Relaxed crystal structures

Ni7Ir (Fm-3m), relaxed in r2SCAN:
{"group": "Fm-3m", "cell": {"a": 7.093}, "sites": [["Ni", "4a", 0, 0, 0], ["Ni", "24d", 0, 0.25, 0.25], ["Ir", "4b", 0.5, 0.5, 0.5]]}

Fe3Ni12Zn (P4/mmm), relaxed in r2SCAN:
{"group": "P4/mmm", "cell": {"a": 3.52, "c": 14.038}, "sites": [["Fe", "1a", 0, 0, 0], ["Fe", "2g", 0, 0, 0.2513], ["Ni", "1c", 0.5, 0.5, 0], ["Ni", "1d", 0.5, 0.5, 0.5], ["Ni", "2h", 0.5, 0.5, 0.2485], ["Ni", "4i", 0, 0.5, 0.1246], ["Ni", "4i", 0, 0.5, 0.3725], ["Zn", "1b", 0, 0, 0.5]]}
